Relaxed structures from a DFT study of the 1/2⟨111⟩ edge dislocation in W (Im-3m)

They can include metastable forms and reference structures, such as a clean host or a free molecule. Learned potentials proposed many of the starting structures, and made any amorphous part.

A clean dipole's atoms and cell (W609), relaxed in PBEsol:
609
Lattice="39.8148 0 0 0.4843 31.2347 -2.5757 0 0 7.7272" pbc="T T T"
W 19.315 15.643 -1.289
W 0.728 15.668 -1.29
W 3.37 15.802 -1.293
W 16.675 15.777 -1.286
W 6.023 15.916 -1.294
W 14.026 15.896 -1.285
W 8.691 15.981 -1.291
W 11.363 15.973 -1.287
W 29.927 19.699 -1.286
W 27.319 19.762 -1.308
W 32.534 19.781 -1.269
W 24.717 19.917 -1.306
W 35.138 19.941 -1.274
W 22.094 20.07 -1.297
W 37.765 20.09 -1.283
W 0.605 20.216 -1.29
W 19.445 20.199 -1.29
W 3.283 20.325 -1.292
W 16.773 20.311 -1.287
W 5.976 20.409 -1.292
W 11.385 20.448 -1.288
W 14.085 20.399 -1.286
W 8.679 20.452 -1.29
W 28.219 24.329 -1.319
W 25.278 24.457 -1.314
W 34.617 24.472 -1.263
W 22.459 24.577 -1.305
W 37.427 24.587 -1.275
W 0.385 24.697 -1.284
W 19.686 24.689 -1.296
W 3.15 24.795 -1.288
W 16.923 24.79 -1.291
W 5.909 24.872 -1.29
W 8.663 24.916 -1.29
W 11.415 24.914 -1.289
W 14.167 24.869 -1.289
W 28.515 28.665 -1.291
W 31.389 28.673 -1.285
W 25.636 28.78 -1.288
W 34.269 28.795 -1.288
W 22.759 28.929 -1.29
W 37.144 28.939 -1.286
W 19.904 29.067 -1.291
W 39.996 29.071 -1.287
W 3.017 29.193 -1.289
W 17.069 29.193 -1.291
W 5.84 29.299 -1.29
W 14.248 29.301 -1.29
W 8.646 29.364 -1.29
W 11.444 29.365 -1.29
W 31.701 24.339 -1.245
W 5.394 9.075 -0.052
W 7.926 9.257 -0.071
W 26.587 22.082 -0.071
W 0.558 0.049 0
W 17.612 0.094 -0.002
W 3.412 0.18 -0.001
W 14.759 0.227 -0.003
W 6.261 0.299 -0.003
W 11.917 0.333 0
W 9.092 0.364 -0.002
W 26.232 4.13 -0.001
W 29.007 4.095 -0.001
W 31.783 4.114 0
W 23.447 4.208 -0.001
W 34.566 4.179 0
W 20.647 4.314 0.002
W 37.363 4.276 -0.002
W 0.36 4.389 -0.005
W 17.829 4.434 0.006
W 3.196 4.516 -0.01
W 14.975 4.574 0.006
W 6.085 4.668 -0.011
W 12.054 4.733 -0.005
W 9.068 4.811 0.003
W 26.295 8.584 -0.003
W 29.021 8.553 -0.001
W 31.75 8.566 0.001
W 34.476 8.621 0.002
W 20.859 8.745 0.001
W 23.573 8.652 -0.003
W 37.197 8.705 -0.001
W 39.907 8.809 -0.007
W 2.771 8.929 -0.02
W 18.163 8.857 0.009
W 15.503 8.988 0.029
W 10.404 9.299 0.03
W 29.033 13.023 -0.002
W 31.722 13.038 0.001
W 26.348 13.066 -0.004
W 34.402 13.107 0.002
W 23.677 13.155 -0.005
W 37.066 13.214 0.002
W 21.022 13.272 -0.004
W 39.716 13.342 0
W 18.38 13.405 -0.002
W 2.539 13.482 -0.003
W 15.747 13.548 0.002
W 5.172 13.625 -0.005
W 7.814 13.734 -0.004
W 13.113 13.681 0.002
W 10.466 13.758 0
W 29.045 17.484 -0.002
W 31.696 17.51 0.002
W 26.397 17.559 -0.005
W 34.338 17.619 0.002
W 23.763 17.692 -0.005
W 21.13 17.835 -0.002
W 36.971 17.763 0.001
W 39.609 17.902 -0.002
W 2.444 18.03 -0.005
W 18.488 17.968 0.001
W 5.109 18.137 -0.005
W 15.834 18.086 0.002
W 7.789 18.205 -0.004
W 10.478 18.219 -0.001
W 13.163 18.175 0.002
W 29.103 21.942 -0.031
W 34.115 22.169 0.049
W 24.007 22.252 -0.032
W 36.739 22.315 0.017
W 21.348 22.384 -0.013
W 39.419 22.435 0.005
W 2.314 22.539 -0.001
W 18.652 22.495 -0.004
W 5.035 22.623 -0.004
W 15.939 22.589 -0.001
W 7.762 22.676 -0.003
W 10.49 22.689 -0.001
W 13.217 22.658 0
W 30.449 26.434 -0.006
W 27.462 26.506 0.003
W 33.43 26.576 0.009
W 24.539 26.666 -0.008
W 36.317 26.728 0.008
W 21.684 26.805 -0.009
W 18.865 26.927 -0.005
W 39.153 26.855 0.003
W 2.15 26.968 0
W 16.065 27.033 -0.002
W 4.947 27.064 -0.002
W 7.729 27.129 -0.002
W 10.505 27.147 -0.002
W 13.28 27.112 -0.001
W 27.596 30.907 -0.002
W 30.421 30.879 0
W 33.252 30.945 0.001
W 24.755 31.013 0
W 21.902 31.146 0
W 36.101 31.064 -0.001
W 38.955 31.195 -0.001
W 12.92 9.156 0.068
W 31.581 21.988 0.07
W 7.814 6.905 1.243
W 25.265 1.94 1.287
W 28.069 1.876 1.288
W 30.866 1.879 1.288
W 33.673 1.945 1.288
W 22.445 2.047 1.288
W 36.496 2.05 1.287
W 19.609 2.173 1.288
W 39.332 2.173 1.285
W 2.37 2.305 1.285
W 16.755 2.31 1.288
W 5.245 2.45 1.286
W 13.879 2.459 1.286
W 8.125 2.571 1.282
W 10.999 2.576 1.288
W 28.097 6.327 1.287
W 30.849 6.327 1.288
W 25.344 6.372 1.286
W 33.603 6.371 1.288
W 36.362 6.448 1.286
W 22.589 6.451 1.288
W 39.127 6.546 1.282
W 19.826 6.551 1.293
W 2.086 6.656 1.273
W 17.053 6.663 1.302
W 4.896 6.772 1.261
W 14.236 6.782 1.311
W 11.3 6.912 1.318
W 25.426 10.842 1.283
W 28.126 10.793 1.286
W 30.832 10.79 1.287
W 33.535 10.834 1.29
W 22.737 10.93 1.283
W 36.228 10.918 1.29
W 20.065 11.041 1.287
W 38.905 11.028 1.287
W 1.745 11.155 1.281
W 17.416 11.169 1.294
W 4.372 11.304 1.271
W 14.793 11.322 1.303
W 6.975 11.463 1.266
W 9.582 11.543 1.284
W 12.19 11.477 1.306
W 25.484 15.344 1.281
W 28.148 15.268 1.284
W 30.82 15.261 1.289
W 33.487 15.327 1.292
W 36.14 15.442 1.291
W 22.835 15.463 1.282
W 20.195 15.597 1.286
W 38.782 15.576 1.288
W 1.608 15.714 1.284
W 17.556 15.733 1.289
W 4.253 15.844 1.282
W 6.911 15.945 1.283
W 14.911 15.859 1.291
W 9.581 15.986 1.286
W 12.252 15.954 1.29
W 28.187 19.727 1.271
W 30.798 19.713 1.299
W 33.402 19.829 1.308
W 25.584 19.86 1.266
W 22.971 20.023 1.276
W 36.011 19.993 1.299
W 38.648 20.133 1.29
W 20.33 20.158 1.284
W 1.496 20.255 1.285
W 17.666 20.276 1.288
W 4.179 20.357 1.283
W 6.876 20.428 1.284
W 12.286 20.437 1.288
W 14.983 20.373 1.289
W 9.581 20.456 1.286
W 29.356 24.325 1.282
W 26.24 24.409 1.256
W 32.689 24.377 1.327
W 23.391 24.538 1.267
W 35.561 24.511 1.31
W 38.353 24.625 1.297
W 1.307 24.731 1.29
W 20.608 24.653 1.277
W 4.071 24.824 1.286
W 15.085 24.846 1.286
W 17.844 24.758 1.283
W 6.827 24.891 1.285
W 9.581 24.92 1.286
W 12.332 24.904 1.287
W 26.597 28.734 1.289
W 29.472 28.658 1.287
W 32.347 28.707 1.288
W 35.229 28.843 1.288
W 23.716 28.88 1.286
W 20.853 29.022 1.284
W 38.097 28.984 1.289
W 1.128 29.113 1.289
W 3.96 29.231 1.286
W 18.012 29.152 1.285
W 6.778 29.327 1.286
W 15.186 29.268 1.286
W 9.579 29.372 1.285
W 12.376 29.35 1.285
W 3.657 8.974 2.548
W 6.253 9.134 2.509
W 8.774 9.294 2.529
W 27.422 22.019 2.499
W 24.875 22.202 2.532
W 18.563 0.048 2.574
W 1.51 0.093 2.575
W 4.363 0.223 2.575
W 15.71 0.184 2.573
W 7.207 0.33 2.572
W 12.862 0.304 2.574
W 10.032 0.365 2.574
W 27.158 4.112 2.574
W 29.932 4.096 2.575
W 32.71 4.131 2.576
W 24.377 4.178 2.575
W 35.497 4.209 2.575
W 21.582 4.276 2.577
W 38.298 4.312 2.573
W 1.302 4.43 2.569
W 18.771 4.392 2.58
W 15.932 4.524 2.583
W 4.152 4.564 2.566
W 7.064 4.72 2.571
W 13.038 4.681 2.58
W 10.051 4.819 2.569
W 24.479 8.626 2.573
W 27.203 8.569 2.574
W 29.931 8.553 2.575
W 32.659 8.58 2.577
W 35.384 8.646 2.577
W 21.763 8.712 2.575
W 38.102 8.738 2.573
W 0.99 8.847 2.566
W 19.058 8.818 2.581
W 16.386 8.941 2.596
W 13.773 9.092 2.63
W 11.248 9.271 2.634
W 27.242 13.046 2.572
W 29.929 13.021 2.575
W 24.565 13.121 2.571
W 32.617 13.056 2.577
W 35.292 13.139 2.578
W 21.905 13.231 2.571
W 37.951 13.255 2.577
W 0.782 13.387 2.575
W 19.259 13.36 2.573
W 3.417 13.53 2.571
W 16.624 13.499 2.577
W 13.992 13.641 2.578
W 6.051 13.668 2.571
W 11.349 13.741 2.576
W 8.698 13.754 2.573
W 27.278 17.525 2.571
W 29.928 17.48 2.575
W 32.578 17.539 2.578
W 24.64 17.644 2.57
W 35.216 17.666 2.578
W 22.008 17.788 2.573
W 37.849 17.81 2.576
W 0.676 17.946 2.573
W 19.37 17.924 2.576
W 16.72 18.049 2.577
W 3.331 18.069 2.571
W 14.055 18.15 2.578
W 6.001 18.164 2.571
W 8.685 18.216 2.573
W 11.374 18.21 2.576
W 29.912 21.942 2.585
W 34.978 22.222 2.612
W 22.238 22.343 2.559
W 37.628 22.358 2.588
W 0.505 22.471 2.578
W 19.554 22.46 2.569
W 3.22 22.569 2.573
W 5.944 22.645 2.572
W 14.125 22.638 2.576
W 16.844 22.56 2.574
W 8.671 22.685 2.573
W 11.399 22.683 2.575
W 28.468 26.459 2.588
W 31.451 26.474 2.567
W 25.505 26.612 2.568
W 34.4 26.63 2.583
W 22.63 26.761 2.566
W 37.267 26.772 2.582
W 19.803 26.888 2.57
W 40.092 26.894 2.578
W 3.083 27.002 2.575
W 16.997 27 2.573
W 5.875 27.091 2.574
W 8.655 27.141 2.573
W 11.429 27.141 2.574
W 14.207 27.09 2.574
W 28.539 30.888 2.575
W 31.363 30.892 2.577
W 25.704 30.972 2.575
W 34.2 30.982 2.576
W 22.853 31.1 2.576
W 37.052 31.107 2.574
W 32.416 22.042 2.651
W 3.016 6.695 3.844
W 5.851 6.817 3.832
W 8.869 6.923 3.844
W 5.241 11.36 3.843
W 7.844 11.503 3.845
W 26.45 19.807 3.841
W 23.845 19.972 3.849
W 27.22 24.361 3.821
W 24.33 24.499 3.839
W 26.202 1.912 3.863
W 29.001 1.869 3.864
W 31.8 1.894 3.864
W 23.386 2.008 3.863
W 34.612 1.977 3.864
W 20.556 2.13 3.864
W 37.44 2.09 3.862
W 0.466 2.216 3.861
W 17.709 2.263 3.864
W 3.326 2.352 3.861
W 14.839 2.409 3.862
W 6.206 2.497 3.863
W 11.957 2.545 3.861
W 9.083 2.584 3.858
W 29.014 6.322 3.863
W 31.766 6.337 3.864
W 23.508 6.422 3.863
W 26.262 6.353 3.862
W 34.522 6.393 3.864
W 20.748 6.516 3.867
W 37.283 6.479 3.861
W 0.235 6.582 3.855
W 17.98 6.625 3.874
W 15.184 6.741 3.885
W 12.296 6.879 3.903
W 26.324 10.821 3.86
W 29.028 10.787 3.862
W 31.734 10.8 3.864
W 23.632 10.897 3.859
W 34.434 10.858 3.866
W 20.954 11.002 3.861
W 37.123 10.952 3.865
W 18.297 11.125 3.867
W 39.792 11.068 3.861
W 2.624 11.201 3.853
W 15.665 11.268 3.875
W 13.059 11.432 3.883
W 10.454 11.536 3.871
W 26.37 15.312 3.858
W 29.039 15.258 3.861
W 31.71 15.276 3.865
W 23.717 15.421 3.857
W 34.373 15.361 3.868
W 37.021 15.486 3.866
W 21.075 15.552 3.86
W 39.662 15.622 3.863
W 18.435 15.688 3.864
W 2.489 15.759 3.859
W 15.794 15.819 3.867
W 5.137 15.882 3.857
W 13.14 15.928 3.866
W 7.8 15.967 3.859
W 10.472 15.984 3.864
W 29.056 19.705 3.854
W 31.665 19.741 3.88
W 34.268 19.885 3.882
W 36.886 20.043 3.872
W 21.213 20.115 3.857
W 18.556 20.239 3.863
W 39.533 20.176 3.864
W 2.388 20.291 3.86
W 15.879 20.343 3.865
W 5.077 20.385 3.859
W 7.777 20.442 3.861
W 13.187 20.42 3.865
W 10.483 20.455 3.863
W 30.654 24.319 3.882
W 33.663 24.428 3.893
W 36.497 24.549 3.881
W 21.532 24.615 3.85
W 18.764 24.724 3.858
W 39.277 24.662 3.87
W 2.229 24.764 3.864
W 4.99 24.85 3.862
W 16.004 24.819 3.861
W 7.745 24.906 3.861
W 10.498 24.92 3.862
W 13.25 24.888 3.862
W 27.557 28.695 3.864
W 30.431 28.658 3.867
W 33.308 28.747 3.863
W 24.675 28.83 3.862
W 36.188 28.892 3.865
W 21.805 28.976 3.861
W 39.048 29.028 3.865
W 18.957 29.11 3.86
W 2.073 29.154 3.864
W 16.127 29.232 3.861
W 4.901 29.267 3.862
W 7.713 29.349 3.862
W 13.311 29.329 3.861
W 10.511 29.373 3.861
W 16.661 0.14 5.149
W 5.313 0.263 5.15
W 13.81 0.268 5.149
W 8.15 0.351 5.148
W 39.236 4.35 5.147
W 2.246 4.472 5.143
W 5.114 4.615 5.142
W 11.049 4.781 5.137
W 25.387 8.603 5.149
W 28.112 8.559 5.15
W 22.667 8.681 5.15
W 39.006 8.772 5.147
W 1.883 8.886 5.137
W 4.531 9.023 5.113
W 7.092 9.203 5.074
W 9.594 9.3 5.142
W 28.137 13.031 5.149
W 25.456 13.091 5.147
W 22.79 13.191 5.147
W 20.14 13.315 5.148
W 1.661 13.434 5.149
W 4.294 13.579 5.147
W 6.932 13.705 5.147
W 9.582 13.762 5.15
W 28.161 17.5 5.148
W 25.518 17.599 5.146
W 22.886 17.74 5.147
W 1.56 17.989 5.148
W 4.219 18.104 5.147
W 6.894 18.187 5.147
W 9.582 18.221 5.15
W 28.261 21.969 5.092
W 25.736 22.147 5.094
W 23.125 22.299 5.128
W 20.452 22.422 5.143
W 17.748 22.529 5.149
W 4.127 22.597 5.148
W 6.852 22.663 5.148
W 9.581 22.69 5.15
W 26.478 26.558 5.145
W 23.582 26.715 5.142
W 20.742 26.848 5.144
W 17.931 26.964 5.147
W 6.802 27.112 5.149
W 9.58 27.147 5.15
W 15.135 27.063 5.15
W 19.515 0.003 5.15
W 39.422 0.005 5.151
W 2.461 0.137 5.151
W 10.974 0.353 5.15
W 28.083 4.101 5.15
W 30.857 4.102 5.152
W 22.515 4.241 5.152
W 25.305 4.151 5.15
W 33.637 4.153 5.152
W 36.429 4.241 5.15
W 19.71 4.352 5.154
W 16.883 4.479 5.158
W 14.01 4.627 5.156
W 8.066 4.771 5.159
W 30.84 8.557 5.151
W 33.568 8.598 5.153
W 36.291 8.674 5.152
W 19.957 8.781 5.155
W 17.273 8.897 5.165
W 14.634 9.038 5.192
W 12.085 9.22 5.226
W 30.826 13.026 5.152
W 33.51 13.079 5.154
W 36.18 13.175 5.154
W 38.834 13.298 5.152
W 17.502 13.451 5.151
W 14.87 13.596 5.154
W 12.232 13.715 5.153
W 30.812 17.489 5.152
W 33.458 17.576 5.154
W 36.093 17.714 5.154
W 20.251 17.88 5.151
W 38.729 17.857 5.15
W 17.605 18.009 5.153
W 14.945 18.12 5.153
W 12.269 18.196 5.153
W 30.734 21.949 5.197
W 33.255 22.111 5.215
W 35.853 22.27 5.177
W 38.521 22.397 5.159
W 1.409 22.506 5.152
W 15.032 22.615 5.151
W 12.308 22.673 5.151
W 29.464 26.423 5.155
W 32.451 26.524 5.155
W 35.362 26.681 5.159
W 38.211 26.814 5.156
W 1.215 26.931 5.153
W 4.016 27.035 5.15
W 12.355 27.129 5.15
W 26.651 30.936 5.15
W 29.481 30.877 5.151
W 32.306 30.914 5.153
W 35.15 31.021 5.151
W 23.804 31.056 5.152
W 20.95 31.191 5.151
W 38.004 31.151 5.15
W 27.136 1.891 6.439
W 29.934 1.87 6.44
W 32.735 1.917 6.439
W 24.326 1.972 6.439
W 35.553 2.012 6.439
W 21.501 2.088 6.439
W 38.385 2.131 6.437
W 18.66 2.217 6.44
W 1.416 2.26 6.436
W 4.284 2.401 6.437
W 15.798 2.36 6.439
W 7.167 2.537 6.438
W 12.917 2.506 6.436
W 10.042 2.584 6.438
W 27.18 6.338 6.438
W 29.931 6.322 6.439
W 24.426 6.395 6.439
W 32.685 6.352 6.44
W 35.441 6.419 6.439
W 21.668 6.483 6.441
W 38.205 6.512 6.436
W 1.159 6.619 6.428
W 18.904 6.587 6.447
W 3.952 6.733 6.416
W 6.826 6.868 6.398
W 10.179 6.918 6.444
W 27.225 10.805 6.436
W 29.93 10.786 6.438
W 32.635 10.815 6.44
W 24.528 10.868 6.435
W 35.332 10.887 6.442
W 21.845 10.965 6.436
W 38.015 10.989 6.44
W 0.862 11.111 6.435
W 19.18 11.082 6.44
W 16.538 11.217 6.448
W 3.499 11.251 6.426
W 6.107 11.416 6.417
W 8.711 11.531 6.426
W 27.258 15.287 6.435
W 29.929 15.256 6.439
W 32.6 15.298 6.442
W 24.6 15.381 6.433
W 35.257 15.4 6.443
W 21.955 15.507 6.435
W 37.902 15.531 6.441
W 16.122 6.702 6.458
W 13.275 6.83 6.468
W 13.925 11.379 6.458
W 11.322 11.513 6.454
